Relaxed structures from a DFT study of an O vacancy holding one H in amorphous Ga-Zn oxide (Ga:Zn = 5:1)

They can include metastable forms and reference structures, such as a clean host or a free molecule. Learned potentials proposed many of the starting structures, and made any amorphous part.

A periodic cell (Ga60HO101Zn12, charge -1), relaxed in r2SCAN:
174
Lattice="12.7802 0 0 0 12.7802 0 0 0 12.7802" pbc="T T T"
O 5.108 4.107 0.018
O 9.944 12.544 0.093
O 0.646 2.698 0.165
Ga 9.21 10.786 0.266
Ga 5.06 8.225 0.417
O 0.315 9.876 0.4
Ga 0.582 8.037 0.494
O 5.792 12.736 0.52
O 10.918 4.561 0.578
Zn 8.258 7.33 0.57
O 2.936 1.37 0.682
Ga 1.237 11.386 0.669
Ga 11.738 2.893 0.833
O 4.535 6.506 0.774
O 9.471 9.102 0.931
Ga 4.002 12.689 0.854
O 2.382 4.843 1.006
O 8.314 1.642 1.222
O 2.117 7.802 1.468
Zn 2.167 3.026 1.561
Ga 5.796 5.078 1.558
O 12.054 7.31 1.6
O 8.232 11.684 1.764
O 11.228 1.445 1.897
Ga 9.649 0.319 1.981
Ga 7.389 3.217 1.968
Ga 6.77 0.186 2.087
Ga 3.108 6.163 2.06
O 7.039 6.551 2.144
Ga 10.479 8.227 2.139
O 5.075 9.135 2.056
Ga 11.366 5.532 2.225
O 9.68 6.536 2.215
O 1.138 12.309 2.246
O 12.35 3.877 2.476
O 10.908 11.673 2.543
O 3.924 12.104 2.585
O 6.197 1.866 2.694
Ga 12.282 0.112 2.769
O 4.471 5.165 2.902
O 8.796 4.024 3.003
Ga 4.224 10.378 3.118
Ga 1.724 8.327 3.208
Zn 6.223 7.999 3.282
O 2.099 2.343 3.442
Ga 8.309 5.807 3.371
Zn 7.888 10.707 3.509
Zn 2.502 0.301 3.575
O 9.167 0.976 3.704
O 2.253 6.613 3.703
O 2.562 9.862 3.67
O 6.589 12.112 3.758
Zn 9.826 2.741 3.912
Ga 0.17 2.916 3.935
O 10.511 8.928 3.863
O 7.769 8.907 3.957
O 11.588 6.008 4.108
O 0.32 8.804 4.221
Ga 10.81 10.779 4.18
O 12.517 1.157 4.254
Ga 5.609 1.914 4.418
O 6.869 5.13 4.738
Ga 5.029 5.327 4.657
O 5.05 7.257 4.672
O 4.622 3.403 4.788
O 4.971 10.192 4.83
Ga 11.879 7.675 4.917
O 12.338 11.407 4.875
O 4.47 0.561 4.986
Ga 2.788 3.249 5.015
O 8.937 6.668 5.003
O 9.237 11.21 4.986
O 11.218 3.386 5.058
O 1.074 4.123 5.07
Zn 1.256 10.412 5.135
Ga 8.59 0.296 5.33
Ga 8.985 8.536 5.332
O 7.162 1.878 5.428
Ga 5.613 11.869 5.443
O 1.862 12.451 5.398
Ga 2.072 6.392 5.511
Ga 12.202 4.995 5.622
Ga 4.464 8.602 5.763
Ga 0.025 0.168 5.881
O 3.425 5.201 6.03
O 0.336 6.58 6.083
Ga 7.905 5.715 6.168
O 2.671 8.051 6.153
O 10.783 8.279 6.301
O 7.248 12.183 6.372
Ga 3.212 0.338 6.525
O 9.919 1.021 6.472
O 2.793 2.182 6.505
O 0.006 1.859 6.803
Ga 11.069 2.634 6.798
Ga 7.155 2.933 6.882
O 8.58 4.156 6.874
O 8.092 9.186 6.891
O 1.09 10.123 7.149
O 4.545 11.954 7.106
O 11.673 4.442 7.364
O 4.955 8.854 7.431
O 5.74 4.035 7.478
O 7.068 6.725 7.464
Ga 7.986 10.938 7.476
O 11.916 12.253 7.46
Ga 3.928 4.528 7.726
Ga 1.843 8.561 7.729
Ga 1.44 2.167 7.923
Ga 11.344 8.068 8.05
O 2.083 0.398 8.124
Ga 6.616 8.541 8.052
Ga 10.393 0.295 8.236
Ga 12.575 10.793 8.287
O 7.748 2.097 8.4
O 2.473 3.715 8.506
O 0.341 7.764 8.54
O 10.45 2.265 8.559
Ga 6.378 5.475 8.649
O 6.648 10.503 8.707
O 9.245 11.633 8.651
Zn 8.994 3.673 8.841
Ga 5.112 11.525 8.82
O 4.595 5.81 8.921
O 10.519 6.688 8.909
O 11.174 9.698 8.897
Ga 11.629 5.244 9.034
O 2.701 8.061 9.278
O 7.878 5.087 9.592
O 5.367 0.357 9.746
O 0.425 2.573 9.674
O 3.506 10.972 9.669
Ga 2.108 12.19 9.654
Ga 6.754 1.545 9.772
O 5.987 7.962 9.816
O 8.498 8.761 9.835
O 0.477 5.405 9.928
O 0.683 11.048 9.903
O 11.213 0.422 10.04
Zn 8.867 6.845 10.012
Ga 9.612 10.281 9.996
Ga 1.594 3.969 10.141
Ga 4.215 7.346 10.098
Ga 11.413 2.327 10.197
Ga 1.338 7.063 10.152
O 10.633 4.209 10.259
O 5.743 2.953 10.423
Zn 4.085 1.998 10.691
O 2.575 0.768 10.798
Ga 6.958 9.242 10.945
O 2.929 6.161 10.999
O 7.861 0.854 11.074
Zn 12.599 9.749 11.144
O 5.674 10.628 11.245
O 2.82 3.415 11.337
H 6.322 5.799 11.33
Ga 3.888 10.345 11.371
O 10.869 10.609 11.391
Ga 6.53 4.261 11.501
O 0.378 7.905 11.461
O 8.235 10.71 11.473
O 3.934 8.566 11.738
Zn 6.764 12.14 11.672
Ga 11.356 12.421 11.676
Ga 9.783 4.755 11.924
O 9.179 6.45 11.884
O 10.731 2.185 11.991
O 8.272 3.598 11.977
Ga 1.541 1.326 12.194
Ga 8.896 1.786 12.243
Ga 3.502 4.928 12.286
O 0.315 12.632 12.347
O 6.784 8.333 12.569
O 3.008 11.31 12.739

A periodic cell (Ga60HO101Zn12, charge -1), relaxed in HSE06:
174
Lattice="12.7802 0 0 0 12.7802 0 0 0 12.7802" pbc="T T T"
O 5.11 4.144 0.013
O 9.966 12.518 0.109
O 0.642 2.678 0.165
Ga 9.209 10.785 0.283
Ga 5.064 8.234 0.424
O 0.329 9.866 0.386
Ga 0.571 8.029 0.491
O 5.787 12.729 0.543
O 10.923 4.561 0.574
Zn 8.26 7.339 0.562
O 2.94 1.362 0.668
Ga 1.238 11.377 0.66
Ga 11.736 2.894 0.829
O 4.532 6.526 0.792
O 9.477 9.106 0.948
Ga 3.998 12.683 0.864
O 2.392 4.842 1.002
O 8.326 1.654 1.218
Zn 2.168 3.021 1.546
O 2.091 7.787 1.474
Ga 5.793 5.09 1.562
O 12.042 7.308 1.596
O 8.233 11.697 1.77
O 11.226 1.444 1.887
Ga 9.644 0.328 1.983
Ga 7.385 3.214 1.974
Ga 6.761 0.173 2.107
Ga 3.106 6.162 2.058
O 7.043 6.554 2.145
O 5.077 9.148 2.059
Ga 11.365 5.531 2.225
O 9.684 6.529 2.226
Ga 10.475 8.219 2.152
O 1.121 12.302 2.229
O 12.337 3.872 2.477
O 10.904 11.684 2.562
O 3.899 12.093 2.586
O 6.218 1.855 2.714
Ga 12.274 0.12 2.752
O 4.469 5.169 2.899
O 8.78 4.025 3.013
Ga 4.219 10.376 3.129
Ga 1.722 8.318 3.209
Zn 6.224 8.005 3.286
O 2.088 2.337 3.429
Ga 8.303 5.806 3.37
Zn 7.9 10.712 3.524
Zn 2.477 0.291 3.569
O 9.155 0.981 3.71
O 2.264 6.613 3.706
O 2.558 9.849 3.669
O 6.56 12.078 3.748
Zn 9.801 2.751 3.938
Ga 0.162 2.905 3.928
O 10.512 8.929 3.867
O 7.77 8.91 3.972
O 11.588 5.998 4.112
O 12.523 1.144 4.245
O 0.318 8.784 4.22
Ga 10.817 10.777 4.185
Ga 5.608 1.921 4.43
O 6.85 5.138 4.738
Ga 5.016 5.331 4.652
O 5.043 7.26 4.67
O 4.603 3.404 4.773
O 4.952 10.194 4.841
Ga 11.882 7.659 4.921
O 12.335 11.391 4.9
O 4.478 0.562 4.989
Ga 2.778 3.23 5.001
O 8.918 6.661 5.003
O 9.248 11.22 4.985
O 11.22 3.373 5.064
O 1.072 4.105 5.059
Zn 1.251 10.397 5.138
Ga 8.605 0.293 5.34
Ga 8.983 8.522 5.338
Ga 5.611 11.868 5.445
O 1.862 12.446 5.398
O 7.146 1.877 5.452
Ga 2.082 6.397 5.511
Ga 12.212 4.982 5.618
Ga 4.461 8.6 5.763
Ga 0.029 0.16 5.878
O 3.428 5.208 6.033
O 0.345 6.563 6.074
Ga 7.883 5.715 6.166
O 2.673 8.049 6.162
O 10.782 8.252 6.299
O 7.257 12.17 6.356
Ga 3.214 0.334 6.517
O 9.922 1.019 6.482
O 2.787 2.172 6.49
O 0.012 1.849 6.798
Ga 11.086 2.627 6.804
Ga 7.145 2.935 6.898
O 8.559 4.161 6.871
O 8.097 9.186 6.895
O 4.551 11.966 7.106
O 1.091 10.114 7.153
O 11.677 4.439 7.361
O 4.959 8.849 7.424
O 5.735 4.039 7.49
O 7.058 6.728 7.461
Ga 7.987 10.937 7.475
O 11.925 12.259 7.469
Ga 3.929 4.541 7.726
Ga 1.847 8.559 7.735
Ga 1.448 2.159 7.912
Ga 11.355 8.062 8.045
Ga 6.612 8.546 8.048
O 2.092 0.399 8.119
Ga 10.401 0.292 8.24
Ga 12.578 10.791 8.282
O 7.739 2.113 8.419
O 2.486 3.7 8.498
O 0.349 7.756 8.534
O 10.453 2.264 8.557
O 9.251 11.627 8.647
Ga 6.378 5.483 8.652
O 6.643 10.512 8.692
Zn 8.992 3.684 8.831
Ga 5.116 11.543 8.819
O 4.596 5.818 8.922
O 10.54 6.686 8.912
O 11.177 9.695 8.875
Ga 11.643 5.241 9.031
O 2.701 8.065 9.283
O 7.884 5.104 9.58
Ga 2.111 12.194 9.648
O 5.362 0.376 9.732
O 0.417 2.578 9.655
O 3.516 10.991 9.677
Ga 6.753 1.55 9.787
O 5.987 7.977 9.813
O 8.5 8.772 9.844
O 0.496 5.401 9.913
O 0.692 11.046 9.89
O 11.204 0.429 10.047
Zn 8.883 6.852 10.011
Ga 9.618 10.279 9.991
Ga 1.593 3.955 10.122
Ga 4.221 7.359 10.097
Ga 11.409 2.328 10.194
Ga 1.349 7.059 10.156
O 10.645 4.212 10.257
O 5.747 2.951 10.443
Zn 4.075 2.006 10.686
O 2.552 0.783 10.785
Ga 6.96 9.249 10.946
O 2.944 6.186 11.007
O 7.856 0.866 11.093
Zn 12.611 9.744 11.136
O 5.687 10.643 11.234
O 2.822 3.437 11.324
H 6.315 5.805 11.29
Ga 3.905 10.359 11.371
O 10.88 10.605 11.365
Ga 6.527 4.267 11.504
O 0.38 7.894 11.459
O 8.245 10.708 11.49
O 3.954 8.587 11.74
Zn 6.783 12.139 11.705
Ga 11.351 12.409 11.671
Ga 9.793 4.76 11.919
O 9.188 6.451 11.884
O 10.719 2.194 11.986
O 8.273 3.618 11.974
Ga 1.535 1.304 12.2
Ga 8.888 1.816 12.243
Ga 3.499 4.94 12.278
O 0.313 12.617 12.339
O 6.782 8.341 12.567
O 3.009 11.319 12.732

A periodic cell (Ga60HO101Zn12, charge +1), relaxed in r2SCAN:
174
Lattice="12.7802 0 0 0 12.7802 0 0 0 12.7802" pbc="T T T"
O 9.956 12.549 0.035
O 0.716 2.673 0.162
Ga 9.288 10.745 0.228
Ga 0.546 8.002 0.418
Ga 5.026 8.345 0.351
O 0.31 9.84 0.38
O 3.04 1.392 0.534
O 5.808 12.725 0.529
O 10.944 4.503 0.553
Zn 8.32 7.372 0.577
O 6.62 4.175 0.707
O 4.53 6.581 0.679
Ga 1.232 11.338 0.678
Ga 11.793 2.842 0.806
Ga 4.012 12.67 0.837
O 2.657 4.742 0.866
O 9.499 9.056 0.925
O 8.375 1.571 1.107
O 2.083 7.725 1.387
Zn 2.251 2.979 1.491
Ga 5.793 5.562 1.564
O 12.055 7.27 1.57
O 8.253 11.659 1.728
O 11.23 1.434 1.9
Ga 7.521 3.017 1.877
Ga 9.667 0.288 1.963
Ga 3.078 6.135 1.98
O 5.076 9.157 2.027
Ga 6.768 0.139 2.087
Ga 11.395 5.513 2.199
O 9.686 6.493 2.228
O 7.101 6.652 2.242
Ga 10.504 8.19 2.151
O 1.159 12.36 2.19
O 12.386 3.882 2.432
O 10.899 11.646 2.479
O 3.941 12.127 2.578
O 6.248 1.9 2.657
Ga 12.292 0.062 2.796
O 8.65 4.012 2.94
O 4.544 5.262 2.862
Ga 1.691 8.295 3.125
Ga 4.182 10.383 3.084
O 2.123 2.358 3.379
Ga 8.338 5.826 3.447
Zn 6.203 8.12 3.359
Zn 2.506 0.319 3.549
O 2.503 9.861 3.54
Zn 7.93 10.711 3.485
O 9.082 1.001 3.644
O 2.24 6.577 3.622
O 6.606 12.109 3.747
Zn 9.803 2.744 3.86
Ga 0.19 2.913 3.88
O 10.517 8.915 3.852
O 7.805 8.919 3.97
O 11.57 5.997 4.086
Ga 10.803 10.764 4.136
O 12.529 1.179 4.228
O 0.315 8.772 4.176
Ga 5.643 1.957 4.411
O 4.62 3.438 4.696
Ga 5.035 5.354 4.662
O 5.051 7.277 4.686
O 12.359 11.462 4.704
O 6.878 5.152 4.806
O 4.934 10.18 4.793
Ga 11.877 7.661 4.911
O 4.498 0.596 4.952
Ga 2.792 3.256 4.968
O 11.153 3.389 5.019
O 1.058 4.105 5.037
O 9.251 11.235 4.956
O 8.94 6.652 5.074
Zn 1.233 10.405 5.052
Ga 8.563 0.303 5.298
O 1.862 12.441 5.349
Ga 2.06 6.393 5.437
Ga 8.991 8.54 5.36
Ga 5.591 11.867 5.402
O 7.154 1.946 5.475
Ga 12.189 4.974 5.585
Ga 0.024 0.168 5.84
Ga 4.437 8.612 5.783
O 3.415 5.206 5.949
O 0.337 6.566 6.038
O 2.641 8.053 6.101
Ga 7.896 5.729 6.266
O 10.762 8.292 6.282
O 7.222 12.185 6.339
O 9.862 1.036 6.436
Ga 3.203 0.344 6.477
O 2.788 2.186 6.453
O 12.735 1.844 6.774
Ga 11.016 2.63 6.77
O 8.066 9.185 6.894
Ga 7.092 2.947 6.977
O 0.957 10.075 7.049
O 4.499 11.912 7.032
O 8.487 4.208 7.107
O 11.632 4.435 7.313
O 11.843 12.201 7.343
O 4.962 8.805 7.444
Ga 7.935 10.943 7.462
O 5.645 4.043 7.551
O 7.141 6.699 7.646
Ga 1.705 8.521 7.635
Ga 3.829 4.561 7.676
Ga 1.409 2.172 7.852
Ga 11.221 8.054 8.05
O 2.047 0.393 8.052
Ga 6.624 8.54 8.098
Ga 10.361 0.268 8.176
Ga 12.494 10.77 8.227
O 2.33 3.793 8.376
O 7.642 2.169 8.54
O 10.41 2.216 8.533
O 0.219 7.693 8.47
O 9.203 11.623 8.628
Ga 6.211 5.514 8.716
O 6.604 10.512 8.712
Ga 5.059 11.525 8.747
O 4.427 5.891 8.854
O 10.388 6.651 8.883
O 11.106 9.681 8.903
Zn 8.906 3.641 9.032
Ga 11.572 5.24 8.969
O 2.55 8.161 9.222
O 0.424 2.543 9.616
O 3.476 10.982 9.633
Ga 2.047 12.172 9.573
O 5.269 0.357 9.661
O 5.897 7.943 9.84
O 8.414 8.743 9.786
O 0.629 11.022 9.827
Ga 6.728 1.417 9.875
O 0.381 5.383 9.925
O 11.237 0.34 9.954
O 7.417 5.032 9.996
Ga 4.076 7.46 10.005
Ga 9.554 10.28 9.981
Ga 11.44 2.252 10.107
Ga 1.543 3.966 10.063
Zn 8.837 6.871 10.084
Ga 1.208 7.079 10.081
O 10.56 4.192 10.168
O 2.477 0.74 10.737
Zn 4.043 1.858 10.751
O 5.78 2.657 10.888
O 2.78 6.295 10.929
Ga 6.909 9.206 10.95
O 7.939 0.649 11.018
Zn 12.565 9.756 11.105
O 2.897 3.475 11.16
Ga 3.848 10.393 11.335
O 5.654 10.591 11.332
O 0.237 7.892 11.405
O 10.823 10.59 11.404
Ga 6.754 4.063 11.54
O 8.231 10.613 11.491
H 5.144 4.992 11.64
Ga 11.383 12.406 11.617
O 3.855 8.614 11.71
O 8.511 3.371 11.751
Zn 6.811 12.046 11.761
O 10.897 2.07 11.922
Ga 9.852 4.684 11.89
O 9.083 6.324 11.899
Ga 3.523 5.022 12.015
Ga 9.057 1.569 12.136
Ga 1.514 1.243 12.19
O 0.311 12.567 12.333
O 6.767 8.233 12.545
O 2.998 11.311 12.742

A periodic cell (Ga60HO101Zn12, charge +1), relaxed in HSE06:
174
Lattice="12.7802 0 0 0 12.7802 0 0 0 12.7802" pbc="T T T"
O 9.964 12.544 0.039
O 0.715 2.659 0.167
Ga 9.289 10.751 0.238
Ga 0.536 7.994 0.413
Ga 5.037 8.354 0.36
O 0.327 9.832 0.361
O 3.038 1.381 0.532
O 10.951 4.506 0.545
Zn 8.325 7.385 0.563
O 5.803 12.72 0.554
O 6.619 4.179 0.709
O 4.535 6.605 0.704
Ga 1.236 11.332 0.663
Ga 11.794 2.846 0.801
Ga 4.009 12.666 0.848
O 2.669 4.743 0.864
O 9.507 9.065 0.935
O 8.389 1.583 1.112
O 2.059 7.707 1.392
Zn 2.256 2.976 1.482
Ga 5.791 5.566 1.562
O 12.042 7.268 1.562
O 8.258 11.673 1.732
O 11.236 1.425 1.876
Ga 7.514 3.016 1.874
Ga 9.665 0.297 1.97
Ga 3.083 6.135 1.976
O 5.084 9.178 2.028
Ga 6.765 0.134 2.105
Ga 11.392 5.512 2.197
O 9.686 6.489 2.236
O 7.101 6.651 2.239
Ga 10.5 8.183 2.158
O 1.144 12.338 2.179
O 12.365 3.875 2.435
O 10.898 11.657 2.493
O 3.917 12.117 2.581
O 6.261 1.895 2.672
Ga 12.287 0.073 2.765
O 4.546 5.257 2.855
O 8.621 4.017 2.951
Ga 1.693 8.284 3.126
Ga 4.18 10.382 3.094
O 2.108 2.349 3.368
Ga 8.328 5.832 3.447
Zn 6.205 8.124 3.357
Zn 2.478 0.308 3.542
O 2.509 9.839 3.549
Zn 7.939 10.713 3.494
O 2.254 6.575 3.624
O 9.076 1.005 3.654
O 6.588 12.082 3.739
Zn 9.752 2.765 3.902
Ga 0.174 2.899 3.874
O 10.52 8.915 3.85
O 7.808 8.92 3.982
O 11.565 5.987 4.088
Ga 10.814 10.759 4.135
O 12.53 1.161 4.214
O 0.314 8.749 4.171
Ga 5.639 1.968 4.422
O 4.598 3.44 4.682
Ga 5.019 5.359 4.655
O 5.039 7.283 4.672
O 12.358 11.438 4.732
O 6.856 5.166 4.812
O 4.924 10.186 4.802
Ga 11.878 7.646 4.91
O 9.265 11.238 4.948
O 4.51 0.598 4.956
Ga 2.778 3.234 4.952
O 11.152 3.375 5.022
O 1.052 4.084 5.024
O 8.919 6.646 5.078
Zn 1.229 10.386 5.055
Ga 8.585 0.288 5.305
O 1.862 12.435 5.348
Ga 2.067 6.402 5.438
Ga 8.989 8.529 5.367
Ga 5.594 11.871 5.402
O 7.139 1.955 5.493
Ga 12.197 4.961 5.578
Ga 0.027 0.155 5.831
Ga 4.432 8.613 5.772
O 3.417 5.219 5.954
O 0.342 6.548 6.025
O 2.64 8.056 6.107
Ga 7.871 5.73 6.269
O 10.762 8.272 6.277
O 7.236 12.172 6.325
O 9.866 1.032 6.444
O 2.782 2.173 6.436
Ga 3.205 0.338 6.467
O 12.743 1.832 6.76
Ga 11.034 2.619 6.774
O 8.067 9.182 6.899
Ga 7.079 2.949 6.993
O 4.509 11.925 7.034
O 8.463 4.216 7.112
O 0.966 10.074 7.059
O 11.633 4.431 7.306
O 4.96 8.791 7.429
O 11.854 12.208 7.353
Ga 7.933 10.938 7.465
O 5.638 4.046 7.564
Ga 1.722 8.53 7.645
Ga 3.831 4.578 7.676
O 7.131 6.697 7.655
Ga 1.417 2.162 7.835
O 2.059 0.393 8.049
Ga 11.243 8.056 8.041
Ga 6.61 8.539 8.091
Ga 10.367 0.263 8.177
Ga 12.501 10.773 8.226
O 2.346 3.774 8.365
O 10.413 2.212 8.528
O 0.236 7.693 8.462
O 7.631 2.18 8.556
O 9.208 11.617 8.624
Ga 6.21 5.511 8.727
O 6.593 10.516 8.694
Ga 5.061 11.545 8.749
O 4.43 5.892 8.867
O 10.415 6.656 8.88
O 11.115 9.681 8.89
Zn 8.903 3.647 9.026
Ga 11.579 5.234 8.96
O 2.556 8.163 9.23
O 5.267 0.381 9.646
O 0.411 2.547 9.588
O 3.484 11 9.64
Ga 2.05 12.178 9.57
O 5.897 7.963 9.838
O 8.425 8.763 9.802
O 0.637 11.026 9.821
Ga 6.724 1.427 9.891
O 0.394 5.381 9.901
O 11.226 0.343 9.96
Ga 1.536 3.954 10.034
O 7.396 5.021 10.014
Ga 4.081 7.467 10.013
Ga 9.563 10.288 9.981
Ga 11.437 2.247 10.1
Zn 8.888 6.908 10.095
Ga 1.214 7.077 10.08
O 10.56 4.196 10.159
O 2.461 0.75 10.731
Zn 4.033 1.868 10.736
O 5.777 2.659 10.907
O 2.785 6.311 10.937
Ga 6.909 9.22 10.946
O 7.931 0.665 11.037
O 2.877 3.481 11.146
Zn 12.572 9.752 11.099
Ga 3.863 10.403 11.333
O 5.664 10.612 11.314
O 0.238 7.882 11.4
O 10.829 10.591 11.392
Ga 6.763 4.054 11.548
O 8.238 10.621 11.504
Ga 11.382 12.401 11.616
H 5.123 4.998 11.672
O 3.879 8.631 11.714
O 8.518 3.377 11.766
Zn 6.824 12.049 11.793
O 10.895 2.079 11.913
Ga 9.86 4.683 11.885
O 9.101 6.326 11.896
Ga 3.505 5.015 12.004
Ga 9.064 1.576 12.144
Ga 1.514 1.233 12.195
O 0.311 12.562 12.328
O 6.77 8.251 12.541
O 3.003 11.319 12.734

A periodic cell (Ga60HO101Zn12, charge +1), relaxed in r2SCAN:
174
Lattice="12.7802 0 0 0 12.7802 0 0 0 12.7802" pbc="T T T"
O 9.934 12.582 0.054
O 0.662 2.696 0.242
Ga 9.254 10.777 0.226
Ga 4.944 8.203 0.449
O 0.306 9.921 0.397
O 10.978 4.601 0.545
Ga 0.656 8.096 0.506
O 5.728 12.654 0.497
Zn 8.23 7.393 0.635
Ga 1.189 11.471 0.636
O 2.988 1.421 0.654
O 4.554 6.378 0.673
Ga 11.744 2.91 0.833
O 9.467 9.092 0.925
Ga 3.929 12.673 0.858
O 2.507 4.741 1.082
O 8.32 1.635 1.161
O 2.178 7.786 1.485
Zn 2.132 2.946 1.627
Ga 5.905 5.137 1.63
O 12.094 7.338 1.565
O 8.214 11.668 1.757
Ga 9.576 0.317 1.975
O 11.119 1.552 1.982
Ga 7.392 3.103 1.979
Ga 3.147 6.143 2.078
Ga 10.525 8.236 2.116
Ga 6.652 12.777 2.09
Ga 11.448 5.582 2.201
O 7.097 6.536 2.191
O 9.735 6.532 2.217
O 5.042 9.02 2.158
O 1.074 12.396 2.218
O 12.365 3.913 2.485
O 10.874 11.716 2.503
O 3.834 12.103 2.586
O 6.256 1.708 2.732
Ga 12.23 0.161 2.805
O 8.787 3.972 2.939
O 4.579 5.273 2.928
Ga 1.881 8.381 3.233
Ga 4.421 10.443 3.216
Ga 8.401 5.76 3.375
Zn 6.226 7.963 3.378
O 2.073 2.344 3.515
Zn 7.902 10.653 3.516
Zn 2.438 0.267 3.572
O 6.243 11.676 3.564
O 9.093 0.989 3.675
Zn 10.012 2.689 3.676
O 2.322 6.626 3.704
O 10.568 8.958 3.832
O 2.706 9.896 3.763
O 7.844 8.834 3.929
Ga 0.184 2.979 3.973
O 11.666 6.079 4.089
Ga 10.808 10.814 4.145
O 0.404 8.848 4.16
O 12.477 1.222 4.278
Ga 5.629 1.865 4.448
O 4.639 3.362 4.688
Ga 5.1 5.271 4.703
O 6.942 5.051 4.793
O 5.167 7.176 4.833
O 12.343 11.482 4.794
Ga 11.961 7.749 4.885
Ga 2.814 3.241 5.046
O 11.217 3.432 5.017
O 9.017 6.602 5.006
O 5.005 10.046 5.026
O 9.229 11.25 4.954
O 4.527 0.513 5.055
O 1.097 4.219 5.096
Zn 1.266 10.467 5.088
Ga 8.629 0.365 5.331
Ga 9.059 8.486 5.287
O 7.19 1.887 5.445
O 1.855 12.502 5.421
Ga 2.053 6.257 5.463
Ga 5.552 11.771 5.537
Ga 12.161 5.067 5.613
Ga 0.022 0.211 5.886
Ga 4.421 8.489 5.856
O 3.441 5.096 5.986
O 0.365 6.647 6.113
Ga 7.977 5.702 6.188
O 2.673 7.908 6.202
O 10.793 8.289 6.252
O 7.235 12.188 6.256
O 9.926 1.07 6.469
Ga 3.214 0.35 6.566
O 2.886 2.236 6.591
O 0.041 1.916 6.818
Ga 11.085 2.671 6.763
O 8.17 9.177 6.845
Ga 7.184 2.907 6.909
O 8.54 4.19 7.066
O 0.914 10.007 7.055
O 4.462 11.861 7.148
O 11.57 4.506 7.306
Ga 8.005 10.957 7.357
O 11.892 12.266 7.428
O 5.711 3.956 7.466
O 7.219 6.689 7.561
Ga 1.522 8.367 7.583
O 5.012 8.49 7.572
Ga 3.866 4.355 7.662
Ga 1.419 2.167 8.03
Ga 11.136 8.089 8.05
O 2.047 0.388 8.132
Ga 6.857 8.543 8.132
Ga 10.388 0.323 8.226
Ga 12.479 10.754 8.231
O 7.795 2.08 8.438
O 10.529 2.274 8.543
Ga 6.281 5.446 8.531
O 6.606 10.471 8.506
O 2.453 3.687 8.592
O 0.1 7.753 8.602
O 9.154 11.704 8.62
O 4.494 5.778 8.778
O 10.28 6.68 8.847
O 11.003 9.744 8.839
Zn 9.012 3.623 8.918
Ga 5.052 11.412 8.869
Ga 11.487 5.29 8.975
Ga 4.309 7.626 9.1
O 2.53 7.947 9.135
Ga 2.035 12.11 9.629
O 5.315 0.293 9.651
Ga 6.783 1.345 9.707
O 3.411 10.86 9.658
O 0.482 2.579 9.813
O 0.29 5.386 9.847
O 5.994 7.913 9.817
O 8.377 8.79 9.757
O 7.476 5.068 9.855
O 0.571 11.016 9.852
O 11.16 0.413 10.029
Ga 9.518 10.345 9.969
Zn 8.803 6.902 10.107
Ga 11.462 2.308 10.191
Ga 1.637 4.127 10.233
O 10.462 4.241 10.197
Ga 1.218 7.009 10.158
O 5.75 2.751 10.371
Zn 4.041 1.854 10.489
O 2.574 0.657 10.769
O 2.488 5.787 10.934
Ga 6.864 9.198 10.996
O 5.606 10.62 11.047
O 7.851 0.759 11.075
Ga 6.778 4.007 11.188
Zn 12.561 9.75 11.163
O 2.857 3.259 11.389
Ga 3.808 10.309 11.403
O 10.797 10.608 11.397
O 0.37 7.929 11.483
O 8.18 10.655 11.489
Zn 6.725 12.066 11.706
Ga 11.389 12.414 11.651
Ga 9.8 4.743 11.946
O 8.995 6.37 11.921
O 3.76 8.605 11.905
O 10.783 2.208 11.972
O 8.355 3.497 11.96
Ga 1.62 1.474 12.093
Ga 8.983 1.64 12.215
Ga 3.4 4.953 12.264
O 0.319 12.71 12.29
O 5.287 4.257 12.411
H 5.113 3.314 12.582
O 6.699 8.314 12.608
O 2.95 11.352 12.722
